Relaxed structures: Fm-3m NaCl(100) on Pbca ZnSb(100)

4 cells of NaCl(100) on 1 of ZnSb(100), with [01-1] along [010]; the film is strained by +3.1% and −2.0% in the plane and +0.0% along its normal. The learned potential PET-MAD placed the film on the substrate, for up to three pairs of terminations. DFT then relaxed up to 6 Å on each side of the interface, with the rest of the substrate held and the rest of the film rigid, and the same atoms of each slab alone.

The interface (28 Cl, 28 Na, 32 Sb and 32 Zn atoms), relaxed in r2SCAN+rVV10:
120
Lattice="7.6915 0 0 0 8.0971 0 0 0 57.6" pbc="T T F"
Sb 7.013 0.849 6.96
Sb 4.516 4.879 6.952
Zn 0.891 2.4 8.278
Zn 2.954 6.443 8.271
Zn 5.024 1.188 8.618
Zn 6.511 5.238 8.608
Sb 3.299 3.208 8.914
Sb 0.543 7.261 8.909
Sb 7.036 3.211 10.346
Sb 4.499 7.255 10.346
Zn 0.803 1.007 11.008
Zn 3.041 5.053 11.01
Zn 4.645 3.007 11.463
Zn 6.894 7.056 11.46
Sb 3.206 0.886 12.119
Sb 0.639 4.934 12.119
Sb 7.052 0.886 13.454
Sb 4.485 4.934 13.454
Zn 0.808 3.025 14.094
Zn 3.038 7.073 14.094
Zn 4.654 1.024 14.576
Zn 6.884 5.072 14.576
Sb 3.206 3.163 15.216
Sb 0.639 7.211 15.216
Sb 7.052 3.163 16.551
Sb 4.485 7.211 16.551
Zn 0.808 1.024 17.191
Zn 3.038 5.072 17.191
Zn 4.654 3.025 17.673
Zn 6.884 7.073 17.673
Sb 3.206 0.886 18.313
Sb 0.639 4.934 18.313
Sb 7.052 0.886 19.648
Sb 4.485 4.934 19.648
Zn 0.808 3.025 20.288
Zn 3.038 7.073 20.288
Zn 4.654 1.024 20.77
Zn 6.884 5.072 20.77
Sb 3.206 3.163 21.41
Sb 0.639 7.211 21.41
Sb 7.052 3.163 22.745
Sb 4.485 7.211 22.745
Zn 0.808 1.024 23.385
Zn 3.038 5.072 23.385
Zn 4.654 3.025 23.867
Zn 6.884 7.073 23.867
Sb 3.206 0.886 24.507
Sb 0.639 4.934 24.507
Sb 7.02 0.904 25.8
Sb 4.516 4.953 25.799
Zn 0.777 3.001 26.484
Zn 3.067 7.05 26.484
Zn 4.637 0.991 26.971
Zn 6.899 5.04 26.971
Sb 3.196 3.22 27.544
Sb 0.649 7.269 27.544
Sb 7.148 3.231 29.049
Sb 4.389 7.279 29.048
Zn 1.159 1.179 29.305
Zn 2.688 5.226 29.306
Zn 4.724 2.501 29.674
Zn 6.814 6.553 29.677
Sb 3.168 0.908 30.949
Sb 0.679 4.957 30.948
Cl 5.799 2.407 33.89
Cl 5.798 6.458 33.895
Na 0.033 0.385 34.002
Na 3.894 0.368 34.048
Cl 1.949 2.42 33.979
Na 3.875 4.434 34.001
Cl 1.956 6.465 33.975
Na 0.011 4.415 34.053
Na 1.954 2.411 36.743
Na 5.797 2.41 36.713
Cl 3.881 4.435 36.75
Na 1.952 6.459 36.74
Na 5.799 6.458 36.715
Cl 0.025 0.387 36.75
Cl 3.881 0.386 36.77
Cl 0.025 4.434 36.771
Na 0.032 0.387 39.527
Na 3.878 0.387 39.527
Cl 1.955 2.411 39.527
Cl 5.8 2.411 39.527
Na 0.032 4.435 39.527
Na 3.878 4.435 39.527
Cl 1.955 6.459 39.527
Cl 5.8 6.459 39.527
Cl 0.032 0.387 42.302
Cl 3.878 0.387 42.302
Na 1.955 2.411 42.302
Na 5.8 2.411 42.302
Cl 0.032 4.435 42.302
Cl 3.878 4.435 42.302
Na 1.955 6.459 42.302
Na 5.8 6.459 42.302
Na 0.032 0.387 45.077
Na 3.878 0.387 45.077
Cl 1.955 2.411 45.077
Cl 5.8 2.411 45.077
Na 0.032 4.435 45.077
Na 3.878 4.435 45.077
Cl 1.955 6.459 45.077
Cl 5.8 6.459 45.077
Cl 0.034 0.385 47.839
Cl 3.88 0.385 47.839
Cl 0.034 4.434 47.839
Cl 3.88 4.434 47.839
Na 1.966 2.415 47.87
Na 5.812 2.415 47.87
Na 1.966 6.463 47.87
Na 5.812 6.463 47.87
Na 0.036 0.384 50.572
Na 3.881 0.384 50.572
Na 0.036 4.433 50.572
Na 3.881 4.433 50.572
Cl 1.958 2.407 50.678
Cl 5.803 2.407 50.678
Cl 1.958 6.455 50.678
Cl 5.803 6.455 50.678

The strained slab of Fm-3m NaCl(100) alone (28 Cl and 28 Na atoms), relaxed in r2SCAN+rVV10:
56
Lattice="7.6915 0 0 0 8.0971 0 0 0 30.24" pbc="T T F"
Cl 1.968 2.409 6.749
Cl 5.814 2.415 6.75
Cl 1.969 6.458 6.747
Cl 5.814 6.456 6.747
Na 3.9 0.384 6.849
Na 0.05 0.386 6.856
Na 0.053 4.433 6.851
Na 3.897 4.436 6.854
Na 1.955 2.414 9.544
Na 5.803 2.415 9.549
Na 1.966 6.461 9.545
Na 5.812 6.463 9.541
Cl 0.04 0.385 9.582
Cl 3.893 0.39 9.577
Cl 0.041 4.438 9.58
Cl 3.885 4.438 9.58
Na 0.037 0.388 12.342
Na 3.883 0.388 12.342
Cl 1.96 2.412 12.342
Cl 5.806 2.412 12.342
Na 0.037 4.436 12.342
Na 3.883 4.436 12.342
Cl 1.96 6.461 12.342
Cl 5.806 6.461 12.342
Cl 0.037 0.388 15.117
Cl 3.883 0.388 15.117
Na 1.96 2.412 15.117
Na 5.806 2.412 15.117
Cl 0.037 4.436 15.117
Cl 3.883 4.436 15.117
Na 1.96 6.461 15.117
Na 5.806 6.461 15.117
Na 0.037 0.388 17.892
Na 3.883 0.388 17.892
Cl 1.96 2.412 17.892
Cl 5.806 2.412 17.892
Na 0.037 4.436 17.892
Na 3.883 4.436 17.892
Cl 1.96 6.461 17.892
Cl 5.806 6.461 17.892
Cl 0.04 0.386 20.655
Cl 3.885 0.386 20.655
Na 1.972 2.416 20.685
Na 5.817 2.416 20.685
Cl 0.04 4.435 20.655
Cl 3.885 4.435 20.655
Na 1.972 6.465 20.685
Na 5.817 6.465 20.685
Na 0.041 0.386 23.388
Na 3.887 0.386 23.388
Na 0.041 4.434 23.388
Na 3.887 4.434 23.388
Cl 1.963 2.408 23.493
Cl 5.809 2.408 23.493
Cl 1.963 6.457 23.493
Cl 5.809 6.457 23.493
